Relaxed structures from a DFT study of gaseous RhMe; name: methylrhodium

They can include metastable forms and fragments. An ion may have rearranged or come apart. Learned potentials proposed many of the starting structures.

The neutral form of RhMe (1 C, 3 H and 1 Rh atoms, triplet), relaxed in ωB97X-D3(BJ):
5
pbc="F F F"
Rh -0.742 0.486 -1.625
C 0.069 -0.047 0.155
H 0.16 -1.137 0.227
H 1.068 0.392 0.26
H -0.555 0.306 0.983

The cation of RhMe (1 C, 3 H and 1 Rh atoms, charge +1, doublet), relaxed in ωB97X-D3(BJ):
5
pbc="F F F"
Rh 0.09 -1.747 0.266
C -0.01 0.211 -0.029
H 0.51 0.686 0.808
H -1.076 0.459 -0.057
H 0.487 0.391 -0.988

The anion of RhMe (1 C, 3 H and 1 Rh atoms, charge -1, doublet), relaxed in ωB97X-D3(BJ):
5
pbc="F F F"
Rh -0.758 -1.383 0.969
C 0.068 0.124 -0.086
H 1.134 -0.071 -0.285
H -0.005 1.079 0.459
H -0.439 0.25 -1.056
